Relaxed structures from a DFT study of these cases:
- a Si dangling bond (backed by three C) with added F near the interface of Al2O3 on 4H-SiC(0001)
- a Si dangling bond (backed by three C) near the interface of Al2O3 on 4H-SiC(0001)

They can include metastable forms and reference structures, such as a clean host or a free molecule. Learned potentials proposed many of the starting structures, and made any amorphous part.

A periodic cell (Al50C75FH4O81Si75, charge +1), relaxed in r2SCAN:
286
Lattice="11.0974 0 0 -0.4268 11.0892 0 0.2194 0.2714 24.2736" pbc="T T T"
C 8.133 0.81 0.041
C 0.429 8.175 0.146
C 0.045 0.076 0.218
C 10.312 3.058 0.213
C 7.293 3.732 0.202
C 4.264 4.423 0.17
C 6.469 6.638 0.213
C 8.664 8.898 0.208
C 5.579 9.612 0.162
C 2.601 10.474 0.198
C 5.157 1.506 0.303
C 3.418 7.503 0.257
C 2.197 2.32 0.365
C 1.277 5.215 0.367
C 9.437 5.93 0.389
Si 0.908 9.888 0.734
Si 8.948 10.704 0.709
Si 6.467 0.254 0.775
Si 8.586 2.509 0.766
Si 5.59 3.256 0.834
Si 4.724 6.173 0.753
Si 1.694 6.995 0.84
Si 6.875 8.381 0.767
Si 0.443 1.817 0.866
Si 7.707 5.426 0.891
Si 9.896 7.642 0.885
Si 3.915 9.195 0.876
Si 3.476 1.057 0.96
Si 2.623 4.036 0.995
Si 10.693 4.711 1.041
C 0.961 9.912 2.607
C 8.969 10.685 2.577
C 6.463 0.282 2.711
C 8.585 2.502 2.714
C 5.59 3.253 2.746
C 4.723 6.21 2.701
C 6.897 8.422 2.702
C 3.462 1.036 2.813
C 0.476 1.775 2.775
C 2.603 4.005 2.845
C 7.723 5.457 2.783
C 1.74 6.951 2.762
C 9.869 7.674 2.776
C 3.882 9.19 2.763
Si 10.292 9.434 2.833
C 10.705 4.725 2.877
Si 7.317 10.147 3.344
Si 1.748 0.525 3.392
Si 9.848 1.275 3.368
Si 6.879 2.013 3.36
Si 3.9 2.77 3.431
Si 8.984 4.215 3.428
Si 6.005 4.98 3.385
Si 3.036 5.741 3.412
Si 0.057 6.463 3.447
Si 8.145 7.191 3.392
Si 5.173 7.932 3.352
Si 2.171 8.678 3.38
Si 4.339 10.894 3.404
Si 0.898 3.489 3.459
F 10.379 9.907 4.401
C 1.747 0.506 5.313
C 9.853 1.252 5.305
C 6.873 2.015 5.275
C 3.89 2.758 5.317
C 0.9 3.481 5.338
C 8.998 4.221 5.319
C 6.009 4.982 5.287
C 3.032 5.729 5.31
C 0.045 6.454 5.333
C 8.158 7.193 5.295
C 5.172 7.936 5.27
C 2.163 8.683 5.304
C 7.334 10.147 5.279
C 4.327 10.89 5.298
Si 6.457 0.294 5.922
Si 3.468 1.029 5.936
Si 0.47 1.752 5.948
Si 8.568 2.502 5.939
Si 5.603 3.255 5.926
Si 2.611 3.994 5.945
Si 7.717 5.461 5.931
Si 4.742 6.217 5.931
Si 6.876 8.428 5.927
Si 3.898 9.168 5.929
C 10.294 9.416 5.856
Si 10.71 4.712 5.954
Si 1.756 6.95 5.955
Si 9.839 7.608 6.012
Si 0.998 9.916 6.111
Si 8.933 10.703 6.106
C 6.446 0.293 7.815
C 3.466 1.036 7.823
C 0.478 1.762 7.836
C 8.566 2.514 7.833
C 5.609 3.265 7.813
C 2.613 3.995 7.829
C 10.714 4.728 7.837
C 7.735 5.485 7.814
C 4.747 6.22 7.821
C 1.757 6.946 7.841
C 6.876 8.433 7.819
C 3.892 9.171 7.831
C 9.863 7.697 7.872
C 0.949 9.909 7.948
C 8.976 10.684 7.941
Si 5.175 1.54 8.443
Si 8.113 0.81 8.516
Si 2.193 2.269 8.466
Si 10.28 2.994 8.46
Si 7.308 3.777 8.471
Si 4.326 4.492 8.453
Si 1.33 5.215 8.475
Si 9.434 5.966 8.486
Si 6.456 6.704 8.472
Si 3.468 7.445 8.474
Si 0.487 8.164 8.515
Si 8.563 8.926 8.505
Si 5.599 9.658 8.48
Si 2.646 10.417 8.526
Si 10.728 11.141 8.514
C 5.176 1.552 10.314
C 10.27 2.983 10.341
C 4.327 4.486 10.346
C 9.454 5.992 10.347
C 8.105 0.793 10.394
C 2.2 2.276 10.374
C 7.318 3.8 10.383
C 1.329 5.201 10.377
C 6.465 6.703 10.358
C 3.456 7.441 10.372
C 0.485 8.156 10.394
C 8.571 8.933 10.368
C 5.588 9.652 10.385
C 2.628 10.425 10.413
C 10.73 11.12 10.383
Si 0.48 1.771 10.946
Si 8.549 2.516 10.935
Si 5.62 3.268 10.943
Si 6.396 0.294 11.013
Si 3.494 1.069 10.993
Si 2.626 4 10.965
Si 10.693 4.722 10.969
Si 4.763 6.214 10.966
Si 1.756 6.909 10.996
Si 9.857 7.713 11.005
Si 6.868 8.418 11.032
Si 3.887 9.156 10.998
Si 0.916 9.881 10.998
Si 8.989 10.66 10.958
Si 7.78 5.538 11.06
H 0.522 1.749 12.419
H 4.734 6.185 12.456
O 6.168 0.334 12.637
O 8.43 2.485 12.59
O 5.607 3.199 12.611
O 2.774 4.015 12.642
O 10.591 4.669 12.551
O 6.895 8.28 12.628
O 3.766 9.234 12.648
O 0.896 9.678 12.638
O 9.064 10.74 12.587
O 3.633 1.159 12.666
O 7.998 5.701 12.689
O 1.839 6.855 12.655
O 9.748 7.888 12.653
Al 4.247 10.817 13.503
Al 4.009 2.906 13.585
Al 8.11 7.433 13.585
Al 9.352 4.116 13.678
Al 2.008 8.477 13.71
Al 10.178 9.43 13.731
Al 9.577 1.049 13.792
Al 6.904 2.384 13.783
Al 2.557 5.435 13.94
O 10.332 2.63 14.149
O 10.507 11.128 14.426
O 7.965 1.041 14.619
O 7.739 3.78 14.619
O 8.694 8.924 14.634
O 2.716 10.153 14.618
O 5.152 1.967 14.654
O 3.938 4.409 14.734
O 2.884 7.097 14.742
O 0.467 8.722 14.797
O 2.056 1.721 14.881
Al 1.122 11.096 14.88
O 1.268 4.576 14.965
Al 0.715 2.832 15.062
O 9.761 5.252 15.057
O 5.157 10.465 15.147
O 7.614 6.833 15.254
Al 7.933 5.152 15.743
Al 6.69 11.185 15.786
Al 0.137 5.517 15.979
Al 3.837 9.62 16.082
Al 8.147 8.392 16.234
Al 4.747 1.39 16.258
Al 4.449 4.415 16.419
Al 2.86 7.173 16.498
O 10.963 2.399 16.63
Al 0.387 8.617 16.62
O 0.604 10.687 16.612
O 0.999 6.89 16.665
O 6.237 4.405 16.757
O 4.547 8.006 16.816
O 6.403 1.383 16.902
O 2.329 8.891 16.869
O 7.378 10.022 16.902
O 3.483 11.13 17.036
O 4.061 2.794 17.133
O 9.71 8.458 17.154
O 8.88 5.069 17.322
O 3.268 5.548 17.27
Al 0.239 0.95 17.547
O 0.336 4.712 17.629
Al 6.85 2.959 17.677
Al 10.03 3.579 17.738
O 7.298 7.452 17.723
Al 1.929 10.464 17.858
O 8.527 2.622 18.06
Al 5.633 7.78 18.201
O 1.846 1.126 18.359
Al 1.869 5.197 18.389
Al 8.648 6.481 18.359
O 9.672 11.23 18.54
Al 3.276 2.144 18.57
O 0.586 9.072 18.608
Al 7.122 10.316 18.678
O 5.544 9.487 18.868
Al 9.905 9.072 18.965
O 10.615 2.638 19.227
O 2.376 3.586 19.186
O 6.16 3.465 19.338
Al 9.146 1.471 19.373
O 9.826 7.241 19.422
O 2.686 10.03 19.367
O 4.593 1.203 19.467
O 5.365 6.454 19.502
O 7.371 0.812 19.551
O 8.192 9.301 19.598
Al 4.313 10.485 19.645
O 1.692 6.449 19.673
O 8.138 5.505 19.764
Al 1.797 8.415 19.804
Al 6.477 5.113 19.927
Al 1.008 2.855 20.077
Al 5.904 2.062 20.433
O 3.408 8.134 20.56
Al 9.431 6.272 20.912
O 10.221 9.69 20.93
O 1.519 1.38 20.991
Al 4.431 6.885 21.036
O 9.612 1.159 21.174
O 0.681 4.18 21.176
Al 11.157 0.271 21.429
Al 1.505 5.81 21.411
Al 8.519 9.175 21.38
O 4.548 10.321 21.401
O 1.388 9.064 21.496
O 4.412 2.578 21.585
O 3.416 5.48 21.597
O 11.017 6.823 21.722
O 8.286 7.387 21.71
O 7.185 2.35 21.761
O 6.44 5.142 21.771
O 5.731 7.87 21.843
O 9.247 4.671 22.009
Al 3.052 9.334 21.985
O 7.279 10.347 21.953
Al 2.972 1.46 22.082
Al 8.231 0.949 22.311
Al 7.648 3.952 22.503
Al -0.002 8.508 22.461
Al 5.762 9.589 22.463
Al 3.93 4.071 22.604
Al 6.882 6.775 22.554
Al 10.846 4.183 22.716
O 2.808 10.979 22.964
O 0.448 0.412 23.076
O 3.524 8.056 23.105
O 9.379 9.149 23.076
O 2.595 2.815 23.167
O 1.224 5.243 23.214
H 5.348 1.773 23.482
H 9.698 6.214 23.575

A periodic cell (Al50C75FH4O81Si75, charge +1), relaxed in r2SCAN:
286
Lattice="11.0974 0 0 -0.4268 11.0892 0 0.2194 0.2714 24.2736" pbc="T T T"
C 8.178 0.762 0.118
C 10.328 3.024 0.176
C 7.321 3.721 0.205
C 4.292 4.407 0.16
C 6.5 6.63 0.211
C 3.45 7.482 0.242
C 0.445 8.171 0.204
C 5.593 9.598 0.176
C 0.058 0.045 0.288
C 5.178 1.487 0.306
C 1.301 5.194 0.338
C 8.685 8.875 0.28
C 2.59 10.442 0.278
C 2.219 2.3 0.359
C 9.471 5.947 0.422
Si 4.758 6.158 0.74
Si 6.485 0.235 0.794
Si 8.607 2.487 0.77
Si 5.614 3.242 0.827
Si 1.731 6.977 0.807
Si 6.897 8.371 0.788
Si 0.462 1.796 0.855
Si 7.741 5.424 0.89
Si 3.928 9.175 0.884
Si 0.874 9.858 0.882
Si 8.998 10.651 0.853
Si 3.494 1.039 0.969
Si 2.648 4.018 0.976
Si 10.711 4.678 0.99
Si 9.934 7.659 1.003
C 6.462 0.274 2.72
C 8.599 2.498 2.712
C 5.61 3.246 2.74
C 4.769 6.197 2.685
C 1.81 6.92 2.707
C 6.917 8.416 2.717
C 3.471 1.026 2.816
C 0.493 1.753 2.759
C 2.632 3.986 2.828
C 10.731 4.65 2.812
C 7.751 5.454 2.789
C 3.89 9.173 2.765
C 0.907 9.883 2.787
C 9.014 10.641 2.755
C 9.928 7.644 2.901
Si 0.155 6.348 3.317
Si 5.188 7.922 3.344
Si 1.757 0.519 3.409
Si 9.864 1.286 3.382
Si 6.891 2.006 3.355
Si 3.924 2.754 3.422
Si 0.929 3.449 3.426
Si 9.008 4.209 3.409
Si 6.04 4.97 3.378
Si 3.099 5.713 3.379
Si 8.17 7.186 3.412
Si 2.187 8.646 3.389
Si 10.283 9.427 3.436
Si 7.305 10.148 3.375
Si 4.338 10.882 3.402
C 0.437 6.069 5.169
C 1.752 0.519 5.301
C 9.848 1.362 5.288
C 6.875 2.025 5.271
C 3.916 2.741 5.308
C 0.949 3.444 5.311
C 9.017 4.263 5.306
C 6.064 4.977 5.283
C 3.173 5.663 5.279
C 8.079 7.242 5.316
C 5.138 7.938 5.263
C 2.151 8.627 5.292
C 10.199 9.589 5.332
C 7.273 10.179 5.285
C 4.303 10.884 5.294
F 10.832 7.349 5.558
Si 6.424 0.312 5.921
Si 3.458 1.026 5.926
Si 0.48 1.747 5.937
Si 8.556 2.549 5.929
Si 5.615 3.26 5.92
Si 2.654 3.967 5.931
Si 7.738 5.489 5.941
Si 4.813 6.201 5.927
Si 1.96 6.86 5.938
Si 6.784 8.477 5.932
Si 3.861 9.166 5.918
Si 0.876 9.902 5.94
Si 8.941 10.784 5.937
Si 10.735 4.6 5.965
Si 9.476 8.079 6.111
C 6.417 0.311 7.808
C 3.444 1.045 7.808
C 0.462 1.783 7.819
C 8.549 2.542 7.819
C 5.597 3.277 7.808
C 2.608 4 7.815
C 10.701 4.749 7.825
C 7.716 5.503 7.814
C 4.741 6.229 7.816
C 1.741 6.94 7.805
C 6.83 8.462 7.825
C 3.858 9.179 7.815
C 0.88 9.91 7.816
C 8.963 10.698 7.826
C 9.779 7.769 7.876
Si 5.151 1.552 8.436
Si 4.316 4.501 8.449
Si 0.451 8.191 8.446
Si 8.103 0.822 8.464
Si 2.177 2.277 8.453
Si 10.261 3.007 8.453
Si 7.289 3.792 8.471
Si 1.322 5.22 8.462
Si 9.406 6.002 8.454
Si 6.438 6.726 8.477
Si 3.45 7.455 8.463
Si 8.503 8.994 8.524
Si 5.555 9.683 8.477
Si 2.585 10.419 8.459
Si 10.694 11.145 8.45
C 5.152 1.565 10.305
C 10.251 2.998 10.327
C 4.309 4.499 10.342
C 9.438 6.015 10.319
C 0.461 8.168 10.337
C 10.703 11.127 10.33
C 8.091 0.806 10.354
C 2.179 2.289 10.359
C 7.298 3.815 10.381
C 1.312 5.212 10.362
C 6.445 6.722 10.359
C 3.434 7.452 10.355
C 8.533 8.969 10.372
C 5.555 9.671 10.38
C 2.584 10.432 10.36
Si 0.458 1.774 10.916
Si 8.531 2.526 10.918
Si 5.599 3.279 10.942
Si 8.971 10.687 10.944
Si 6.378 0.312 10.996
Si 3.466 1.074 10.969
Si 2.607 4.011 10.959
Si 10.673 4.74 10.95
Si 4.741 6.229 10.96
Si 1.731 6.926 10.974
Si 9.836 7.737 10.976
Si 6.836 8.441 11.037
Si 3.849 9.176 10.972
Si 0.884 9.888 10.959
Si 7.765 5.557 11.05
H 0.494 1.73 12.388
O 10.568 4.687 12.531
H 4.705 6.205 12.451
O 6.162 0.355 12.623
O 3.611 1.157 12.642
O 8.415 2.479 12.573
O 5.584 3.204 12.609
O 2.754 4.024 12.637
O 1.816 6.881 12.633
O 9.734 7.911 12.625
O 6.874 8.298 12.632
O 3.73 9.263 12.622
O 0.867 9.679 12.598
O 9.061 10.768 12.57
O 7.989 5.724 12.675
Al 4.235 10.84 13.496
Al 3.977 2.899 13.586
Al 8.102 7.45 13.577
Al 9.345 4.129 13.671
Al 1.998 8.498 13.688
Al 10.178 9.449 13.713
Al 9.571 1.065 13.783
Al 6.892 2.383 13.768
Al 2.547 5.441 13.939
O 10.326 2.645 14.134
O 10.507 11.145 14.412
O 7.96 1.046 14.613
O 5.131 1.95 14.639
O 7.73 3.789 14.601
O 8.696 8.934 14.625
O 2.71 10.174 14.609
O 3.927 4.407 14.732
O 2.874 7.106 14.728
O 0.467 8.755 14.785
O 2.059 1.744 14.858
Al 1.116 11.117 14.892
O 1.257 4.585 14.961
Al 0.707 2.841 15.053
O 9.756 5.257 15.051
O 5.155 10.468 15.143
O 7.616 6.842 15.248
Al 7.932 5.156 15.738
Al 6.692 11.185 15.784
Al 0.128 5.52 15.986
Al 3.829 9.629 16.078
Al 8.15 8.398 16.23
Al 4.753 1.391 16.256
Al 4.449 4.416 16.416
Al 2.846 7.179 16.49
O 10.962 2.402 16.621
O 0.983 6.903 16.646
Al 0.381 8.63 16.611
O 0.601 10.719 16.624
O 6.241 4.405 16.759
O 4.535 8.014 16.824
O 6.412 1.393 16.896
O 2.317 8.903 16.856
O 7.373 10.023 16.906
O 3.476 11.14 17.034
O 4.07 2.794 17.133
O 9.71 8.473 17.151
O 8.89 5.069 17.317
O 3.262 5.55 17.262
Al 0.236 0.977 17.588
O 0.347 4.712 17.638
Al 6.861 2.962 17.688
Al 10.042 3.576 17.744
O 7.299 7.453 17.722
Al 1.923 10.466 17.866
O 8.538 2.629 18.095
Al 5.631 7.777 18.205
O 1.856 1.133 18.394
Al 1.885 5.181 18.404
Al 8.649 6.48 18.362
O 9.667 11.21 18.55
Al 3.307 2.133 18.576
O 0.587 9.08 18.617
Al 7.128 10.307 18.69
O 5.548 9.481 18.887
Al 9.904 9.08 18.972
O 10.661 2.581 19.2
O 2.405 3.574 19.198
Al 9.157 1.455 19.398
O 6.173 3.455 19.353
O 9.835 7.24 19.417
O 2.687 10.027 19.369
O 4.618 1.188 19.469
O 5.368 6.451 19.509
O 7.378 0.808 19.561
O 8.195 9.298 19.619
O 1.703 6.446 19.674
Al 4.313 10.47 19.668
O 8.144 5.503 19.764
Al 1.793 8.418 19.821
Al 6.483 5.111 19.936
Al 1.042 2.814 20.079
Al 5.946 2.034 20.441
O 3.412 8.143 20.569
Al 9.449 6.276 20.913
O 1.529 1.356 21.046
Al 4.436 6.893 21.049
O 10.217 9.684 20.97
O 0.683 4.165 21.144
O 9.634 1.163 21.2
Al 1.51 5.8 21.405
Al 8.526 9.169 21.411
O 4.529 10.337 21.435
Al 11.167 0.255 21.482
O 1.384 9.055 21.517
O 4.443 2.547 21.595
O 3.432 5.471 21.594
O 11.032 6.827 21.735
O 8.301 7.381 21.707
O 7.219 2.328 21.792
O 6.455 5.134 21.778
O 5.754 7.874 21.837
O 9.26 4.673 22.005
Al 3.042 9.33 22.015
O 7.287 10.348 21.973
Al 3.011 1.426 22.108
Al 8.274 0.932 22.373
Al 7.669 3.946 22.507
Al -0.002 8.515 22.517
Al 5.765 9.587 22.477
Al 3.955 4.056 22.593
Al 6.9 6.773 22.553
Al 10.855 4.156 22.687
O 2.757 10.944 23.03
O 0.383 0.28 23.14
O 3.566 8.041 23.091
O 9.369 9.105 23.14
O 2.621 2.798 23.162
O 1.241 5.209 23.187
H 5.371 1.753 23.486
H 9.737 6.297 23.608

A periodic cell (Al50C75FH4O81Si75, charge +1), relaxed in r2SCAN:
286
Lattice="11.0974 0 0 -0.4268 11.0892 0 0.2194 0.2714 24.2736" pbc="T T T"
C 8.169 0.792 0.112
C 0.422 8.194 0.131
C 5.61 9.625 0.131
C 0.024 0.114 0.227
C 10.31 3.066 0.213
C 7.306 3.737 0.209
C 4.277 4.428 0.165
C 6.48 6.648 0.209
C 3.426 7.505 0.203
C 8.675 8.909 0.248
C 2.582 10.473 0.2
C 5.169 1.508 0.303
C 1.276 5.186 0.286
C 2.206 2.324 0.359
C 9.451 5.971 0.414
Si 4.738 6.178 0.738
Si 1.683 6.952 0.698
Si 0.833 9.921 0.731
Si 6.485 0.262 0.785
Si 8.596 2.511 0.785
Si 5.602 3.262 0.835
Si 6.895 8.39 0.771
Si 3.951 9.212 0.788
Si 8.988 10.68 0.841
Si 0.448 1.838 0.872
Si 7.724 5.44 0.892
Si 3.483 1.062 0.952
Si 2.631 4.042 0.98
Si 10.695 4.726 1.022
Si 9.912 7.69 0.96
C 1.74 6.896 2.582
C 0.884 9.956 2.612
C 6.464 0.286 2.717
C 8.596 2.515 2.724
C 5.598 3.263 2.746
C 4.732 6.221 2.693
C 6.903 8.434 2.703
C 3.907 9.207 2.683
C 9.024 10.662 2.748
C 3.469 1.048 2.809
C 0.49 1.794 2.774
C 2.613 4.018 2.835
C 7.731 5.468 2.784
C 9.892 7.702 2.829
Si 2.175 8.673 2.812
C 10.72 4.733 2.865
Si 5.183 7.938 3.337
Si 1.755 0.541 3.389
Si 9.866 1.298 3.392
Si 6.888 2.023 3.363
Si 3.909 2.784 3.427
Si 8.996 4.231 3.427
Si 6.017 4.991 3.384
Si 3.038 5.76 3.381
Si 0.075 6.469 3.427
Si 8.164 7.2 3.401
Si 10.312 9.439 3.389
Si 7.318 10.157 3.372
Si 4.337 10.906 3.394
Si 0.908 3.503 3.454
F 1.838 8.48 4.404
C 1.761 0.527 5.305
C 9.871 1.299 5.296
C 6.881 2.03 5.276
C 3.898 2.774 5.316
C 0.913 3.502 5.335
C 9.011 4.247 5.318
C 6.016 5 5.288
C 3.028 5.765 5.308
C 0.093 6.477 5.338
C 8.17 7.212 5.299
C 5.171 7.955 5.265
C 10.336 9.441 5.307
C 7.32 10.16 5.28
C 4.327 10.894 5.295
Si 6.471 0.306 5.92
Si 3.47 1.042 5.934
Si 0.477 1.779 5.946
Si 8.582 2.523 5.934
Si 5.611 3.27 5.926
Si 2.617 4.008 5.946
Si 7.731 5.487 5.93
Si 4.748 6.232 5.932
Si 9.883 7.709 5.936
Si 6.891 8.442 5.926
C 2.195 8.691 5.874
Si 9.021 10.665 5.929
Si 10.724 4.737 5.955
Si 3.988 9.202 6.025
Si 1.752 6.87 6.138
Si 0.853 9.986 6.105
C 6.448 0.297 7.808
C 3.467 1.04 7.82
C 0.482 1.777 7.835
C 8.573 2.522 7.823
C 5.612 3.273 7.813
C 2.617 4.002 7.836
C 10.721 4.736 7.841
C 7.738 5.492 7.813
C 4.748 6.23 7.827
C 9.876 7.711 7.819
C 6.875 8.441 7.819
C 9.012 10.664 7.821
C 3.905 9.18 7.898
C 0.886 9.933 7.944
C 1.754 6.909 7.968
Si 5.181 1.545 8.441
Si 8.142 0.794 8.455
Si 2.196 2.275 8.466
Si 10.282 3.005 8.456
Si 7.314 3.782 8.468
Si 4.33 4.497 8.46
Si 1.324 5.189 8.535
Si 9.441 5.988 8.463
Si 6.464 6.712 8.473
Si 3.479 7.44 8.527
Si 0.464 8.175 8.528
Si 8.583 8.936 8.461
Si 5.619 9.672 8.509
Si 2.616 10.428 8.518
Si 10.703 11.159 8.512
C 8.12 0.788 10.349
C 5.179 1.555 10.311
C 10.271 2.992 10.337
C 9.459 6.006 10.334
C 8.578 8.943 10.34
C 2.202 2.28 10.373
C 7.321 3.802 10.381
C 4.328 4.493 10.354
C 1.327 5.191 10.418
C 6.468 6.709 10.358
C 3.465 7.444 10.412
C 0.481 8.166 10.404
C 5.598 9.664 10.403
C 2.616 10.428 10.406
C 10.719 11.135 10.382
Si 0.478 1.78 10.944
Si 8.552 2.51 10.916
Si 5.622 3.272 10.944
Si 8.989 10.663 10.95
Si 6.411 0.308 11.007
Si 3.493 1.072 10.987
Si 2.629 3.998 10.981
Si 10.684 4.728 10.976
Si 4.775 6.216 10.987
Si 1.752 6.914 11.013
Si 9.854 7.723 10.999
Si 6.88 8.426 11.026
Si 3.89 9.171 11.008
Si 0.906 9.891 11.002
Si 7.787 5.544 11.053
H 0.528 1.761 12.416
H 4.758 6.171 12.477
O 6.191 0.376 12.637
O 8.424 2.452 12.572
O 5.604 3.201 12.612
O 10.569 4.681 12.555
O 9.742 7.897 12.648
O 6.908 8.288 12.622
O 0.894 9.688 12.642
O 9.052 10.736 12.58
O 3.634 1.162 12.659
O 2.777 4.014 12.655
O 7.997 5.705 12.683
O 1.833 6.866 12.672
O 3.776 9.27 12.655
Al 4.258 10.851 13.509
Al 4.004 2.908 13.589
Al 8.111 7.433 13.584
Al 9.341 4.119 13.68
Al 2.003 8.492 13.722
Al 10.171 9.436 13.731
Al 9.57 1.052 13.779
Al 6.902 2.358 13.76
Al 2.56 5.444 13.948
O 10.326 2.634 14.131
O 10.501 11.133 14.419
O 7.968 1.037 14.623
O 5.138 1.944 14.643
O 7.731 3.772 14.605
O 8.691 8.922 14.637
O 2.712 10.164 14.629
O 3.943 4.413 14.738
O 2.887 7.108 14.749
O 0.462 8.733 14.804
O 2.054 1.731 14.868
Al 1.114 11.107 14.886
Al 0.708 2.837 15.046
O 1.265 4.583 14.962
O 9.755 5.244 15.064
O 5.159 10.47 15.153
O 7.611 6.828 15.252
Al 7.922 5.143 15.742
Al 6.696 11.184 15.791
Al 0.135 5.519 15.98
Al 3.832 9.625 16.084
Al 8.141 8.387 16.234
Al 4.752 1.387 16.258
Al 4.454 4.42 16.42
Al 2.857 7.179 16.505
O 10.954 2.402 16.608
Al 0.382 8.621 16.626
O 0.599 10.709 16.621
O 0.995 6.893 16.665
O 6.243 4.406 16.757
O 4.542 8.012 16.824
O 6.407 1.389 16.899
O 2.324 8.899 16.879
O 7.374 10.018 16.909
O 3.484 11.134 17.048
O 4.072 2.797 17.129
O 9.704 8.454 17.154
O 8.875 5.065 17.325
O 3.269 5.551 17.269
Al 0.23 0.977 17.569
O 0.337 4.709 17.63
Al 6.852 2.96 17.681
Al 10.03 3.575 17.722
O 7.293 7.452 17.726
Al 1.92 10.477 17.863
O 8.529 2.623 18.069
Al 5.628 7.778 18.208
O 1.85 1.146 18.367
Al 1.872 5.193 18.386
Al 8.647 6.482 18.36
O 9.664 11.206 18.537
Al 3.294 2.149 18.568
O 0.578 9.074 18.607
Al 7.117 10.309 18.686
O 5.538 9.487 18.876
Al 9.895 9.08 18.96
O 10.647 2.578 19.172
O 2.393 3.589 19.185
O 6.172 3.461 19.347
Al 9.14 1.457 19.368
O 9.825 7.244 19.423
O 2.663 10.056 19.385
O 7.361 0.814 19.543
O 4.602 1.208 19.466
O 5.361 6.45 19.505
O 8.189 9.302 19.613
Al 4.303 10.489 19.639
O 1.69 6.448 19.666
O 8.135 5.512 19.768
Al 1.789 8.411 19.796
Al 6.476 5.114 19.934
Al 1.021 2.829 20.047
Al 5.934 2.045 20.435
O 3.421 8.153 20.522
Al 9.432 6.272 20.913
O 1.522 1.374 21.001
Al 4.426 6.902 21.038
O 10.221 9.697 20.956
O 0.642 4.162 21.122
O 9.605 1.177 21.156
Al 11.145 0.287 21.435
Al 1.483 5.785 21.387
Al 8.521 9.185 21.399
O 4.536 10.346 21.404
O 1.382 9.031 21.492
O 4.429 2.581 21.581
O 3.412 5.49 21.595
O 11.017 6.815 21.727
O 8.303 7.394 21.72
O 7.2 2.335 21.79
O 6.44 5.144 21.778
O 5.754 7.883 21.817
O 7.286 10.37 21.946
O 9.239 4.669 22.009
Al 3.041 9.352 21.954
Al 2.991 1.468 22.069
Al 8.272 0.949 22.361
Al 5.772 9.601 22.437
Al 7.647 3.951 22.512
Al -0.024 8.507 22.462
Al 3.943 4.077 22.594
Al 6.891 6.784 22.55
Al 10.831 4.137 22.688
O 2.735 10.979 22.957
O 0.291 0.505 23.089
O 3.568 8.074 23.051
O 9.366 9.169 23.11
O 2.617 2.812 23.162
O 1.222 5.16 23.157
H 5.367 1.778 23.482
H 9.724 6.278 23.6
